Relaxed structures: P63/mmc YCuO2(10-10) on R-3m NaHoS2(0001)

2 cells of YCuO2(10-10) on 6 of NaHoS2(0001), with [1-210] along [1-100]; the film is strained by +4.0% and −3.2% in the plane and −0.6% along its normal. The learned potential PET-MAD placed the film on the substrate, for up to three pairs of terminations. DFT then relaxed up to 6 Å on each side of the interface, with the rest of the substrate held and the rest of the film rigid, and the same atoms of each slab alone.

The interface (24 Cu, 18 Ho, 18 Na, 48 O, 36 S and 24 Y atoms), relaxed in r2SCAN+rVV10:
168
Lattice="-5.8987 -3.4056 0 5.8987 -10.2168 0 0 0 51.2" pbc="T T F"
Na 1.938 -10.233 6.606
Na -0.028 -6.828 6.606
Na -1.995 -3.422 6.606
S 0.005 -11.347 8.02
S 1.955 -7.953 7.963
S -1.961 -7.942 8.02
S -3.928 -4.536 8.02
S -0.011 -4.547 7.963
S -1.977 -1.142 7.963
Ho -0.022 -9.094 9.547
Ho 3.949 -9.074 9.488
Ho -1.988 -5.688 9.547
Ho 1.983 -5.668 9.488
Ho -3.954 -2.283 9.547
Ho 0.017 -2.263 9.488
S 1.986 -10.204 11.037
S 0.019 -6.798 11.037
S 3.911 -6.823 11.04
S -1.947 -3.392 11.037
S 1.945 -3.417 11.04
S -0.021 -0.011 11.04
Na 0 -11.352 12.818
Na -1.966 -7.946 12.818
Na 1.966 -7.946 12.818
Na -3.932 -4.541 12.818
Na 0 -4.541 12.818
Na -1.966 -1.135 12.818
S 0 -9.082 14.588
S 3.933 -9.082 14.588
S -1.966 -5.676 14.588
S 1.966 -5.676 14.588
S -3.932 -2.27 14.588
S 0 -2.27 14.588
Ho 1.966 -10.217 16.093
Ho 0 -6.811 16.093
Ho 3.932 -6.811 16.093
Ho -1.966 -3.406 16.093
Ho 1.966 -3.406 16.093
Ho 0 0 16.093
S 0 -11.352 17.599
S -1.966 -7.946 17.599
S 1.966 -7.946 17.599
S -3.932 -4.541 17.599
S 0 -4.541 17.599
S -1.966 -1.135 17.599
Na 0 -9.082 19.368
Na 3.932 -9.082 19.368
Na -1.966 -5.676 19.368
Na 1.966 -5.676 19.368
Na -3.932 -2.27 19.368
Na 0 -2.27 19.368
S -1.953 -10.204 21.126
S 1.962 -10.246 21.149
S -0.032 -6.793 21.149
S -3.939 -6.775 21.18
S -5.875 -3.421 21.18
S -1.994 -3.417 21.203
Ho 1.981 -7.932 22.607
Ho -0.03 -11.367 22.669
Ho 3.947 -11.335 22.677
Ho -1.999 -7.956 22.669
Ho -3.955 -4.548 22.736
Ho 0.018 -4.529 22.677
S -0.024 -9.088 24.095
S 3.928 -9.066 24.122
S 1.972 -5.681 24.122
S -0.005 -2.268 24.216
S 1.953 -12.471 24.263
S -1.966 -5.684 24.264
Na 1.931 -10.086 25.495
Na 0.085 -6.893 25.497
Na -1.947 -3.384 25.591
O -0.721 -11.543 27.733
Cu -1.619 -9.977 27.731
O 2.18 -9.882 27.698
O -2.525 -8.414 27.733
O 0.367 -6.737 27.702
Cu 1.271 -8.311 27.877
Y 4.169 -9.821 28.539
Y 1.41 -5.04 28.537
Y 1.221 -11.609 28.581
Y -1.612 -6.698 28.577
O -3.705 -6.484 29.533
O -0.72 -4.755 29.51
O -5.54 -3.31 29.538
O -2.55 -1.588 29.516
Cu -4.63 -4.901 29.618
Cu -1.628 -3.168 29.573
Cu -0.168 -9.134 30.504
Cu 2.755 -7.447 30.519
O 0.752 -10.749 30.562
O 3.688 -9.044 30.556
O -1.104 -7.529 30.562
O 1.841 -5.839 30.557
Y -0.202 -5.689 31.549
Y -0.168 -12.579 31.558
Y 2.795 -10.885 31.551
Y -3.149 -7.409 31.556
O -2.213 -5.622 32.578
Cu -3.138 -4.037 32.58
O 0.739 -3.917 32.582
O -4.051 -2.445 32.579
Cu -0.174 -2.325 32.578
O -1.098 -0.74 32.584
O -0.737 -11.596 33.553
Cu -1.656 -9.991 33.554
O 2.212 -9.893 33.553
O -2.576 -8.387 33.552
Cu 1.293 -8.289 33.554
O 0.374 -6.684 33.552
Y 1.294 -11.695 34.575
Y 4.243 -9.993 34.575
Y -1.656 -6.587 34.575
Y 1.293 -4.884 34.575
O -3.687 -6.487 35.597
Cu -4.605 -4.882 35.594
O -0.738 -4.784 35.597
O -5.524 -3.278 35.597
Cu -1.656 -3.179 35.594
O -2.575 -1.575 35.597
O 0.738 -10.745 36.582
Cu -0.182 -9.14 36.584
O 3.687 -9.042 36.582
O -1.101 -7.536 36.582
Cu 2.768 -7.437 36.584
O 1.848 -5.833 36.582
Y -0.181 -12.547 37.605
Y 2.769 -10.844 37.605
Y -3.131 -7.438 37.604
Y -0.181 -5.735 37.604
O -2.213 -5.635 38.627
Cu -3.13 -4.031 38.624
O 0.737 -3.932 38.627
O -4.05 -2.427 38.627
Cu -0.181 -2.328 38.624
O -1.1 -0.724 38.627
O -0.737 -11.596 39.612
Cu -1.656 -9.991 39.614
O 2.212 -9.893 39.612
O -2.576 -8.387 39.612
Cu 1.293 -8.289 39.614
O 0.374 -6.684 39.612
Y 1.272 -11.664 40.637
Y 4.221 -9.962 40.637
Y -1.634 -6.617 40.638
Y 1.315 -4.914 40.638
O -3.679 -6.482 41.625
O -0.73 -4.779 41.625
O -5.533 -3.283 41.624
O -2.584 -1.58 41.624
Cu -4.605 -4.882 41.654
Cu -1.656 -3.179 41.654
Cu -0.178 -9.138 42.565
Cu 2.771 -7.435 42.565
O 0.737 -10.735 42.668
O 3.686 -9.032 42.668
O -1.099 -7.544 42.67
O 1.851 -5.841 42.67
Y -0.094 -12.705 43.634
Y 2.856 -11.002 43.634
Y -3.219 -7.279 43.634
Y -0.269 -5.576 43.634
O -2.222 -5.601 44.523
Cu -3.128 -4.029 44.457
O 0.728 -3.898 44.523
O -4.04 -2.462 44.524
Cu -0.178 -2.326 44.457
O -1.091 -0.76 44.524

The strained slab of P63/mmc YCuO2(10-10) alone (24 Cu, 48 O and 24 Y atoms), relaxed in r2SCAN+rVV10:
96
Lattice="-5.8987 -3.4056 0 5.8987 -10.2168 0 0 0 30.24" pbc="T T F"
O -0.758 -11.559 6.687
O 2.192 -9.858 6.685
O -2.569 -8.417 6.686
O 0.38 -6.716 6.688
Cu -1.663 -9.987 6.751
Cu 1.286 -8.287 6.752
Y 1.179 -11.508 7.595
Y 4.128 -9.805 7.595
Y -1.558 -6.765 7.595
Y 1.393 -5.065 7.595
O -3.692 -6.476 8.541
O -0.741 -4.772 8.541
O -5.535 -3.285 8.541
O -2.586 -1.582 8.542
Cu -4.614 -4.881 8.627
Cu -1.663 -3.177 8.627
O 0.733 -10.737 9.61
Cu -0.189 -9.137 9.588
O 3.682 -9.035 9.61
O -1.112 -7.537 9.609
Cu 2.76 -7.435 9.59
O 1.838 -5.834 9.61
Y -0.162 -12.594 10.581
Y 2.788 -10.892 10.581
Y -3.167 -7.382 10.581
Y -0.217 -5.68 10.58
O -2.221 -5.615 11.613
Cu -3.138 -4.029 11.604
O 0.728 -3.912 11.613
O -4.056 -2.443 11.613
Cu -0.19 -2.326 11.605
O -1.107 -0.74 11.613
O -0.745 -11.593 12.581
Cu -1.665 -9.988 12.583
O 2.204 -9.89 12.581
O -2.584 -8.384 12.581
Cu 1.285 -8.286 12.583
O 0.365 -6.681 12.581
Y 1.286 -11.692 13.603
Y 4.235 -9.989 13.603
Y -1.664 -6.583 13.603
Y 1.285 -4.881 13.603
O -3.695 -6.483 14.625
Cu -4.613 -4.879 14.623
O -0.746 -4.781 14.625
O -5.532 -3.275 14.625
Cu -1.664 -3.176 14.623
O -2.583 -1.572 14.625
O 0.729 -10.742 15.611
Cu -0.19 -9.137 15.612
O 3.679 -9.039 15.611
O -1.109 -7.532 15.61
Cu 2.76 -7.434 15.612
O 1.84 -5.83 15.61
Y -0.189 -12.544 16.633
Y 2.76 -10.841 16.633
Y -3.139 -7.435 16.633
Y -0.19 -5.732 16.633
O -2.221 -5.632 17.655
Cu -3.139 -4.028 17.653
O 0.728 -3.929 17.655
O -4.058 -2.424 17.655
Cu -0.189 -2.325 17.653
O -1.109 -0.721 17.655
O -0.745 -11.593 18.641
Cu -1.665 -9.988 18.642
O 2.204 -9.89 18.641
O -2.584 -8.384 18.64
Cu 1.285 -8.286 18.642
O 0.365 -6.681 18.64
Y 1.264 -11.661 19.665
Y 4.213 -9.959 19.665
Y -1.643 -6.614 19.666
Y 1.307 -4.911 19.666
O -3.687 -6.479 20.653
Cu -4.614 -4.879 20.683
O -0.738 -4.776 20.653
O -5.541 -3.28 20.652
Cu -1.664 -3.176 20.683
O -2.592 -1.577 20.652
Cu -0.187 -9.135 21.593
Cu 2.763 -7.432 21.593
O 0.729 -10.732 21.696
O 3.678 -9.029 21.696
O -1.107 -7.541 21.698
O 1.842 -5.838 21.698
Y -0.102 -12.702 22.663
Y 2.847 -10.999 22.663
Y -3.227 -7.275 22.663
Y -0.277 -5.573 22.663
Cu -3.136 -4.026 23.485
Cu -0.186 -2.323 23.485
O -2.23 -5.598 23.551
O 0.719 -3.895 23.551
O -4.049 -2.459 23.552
O -1.099 -0.757 23.552
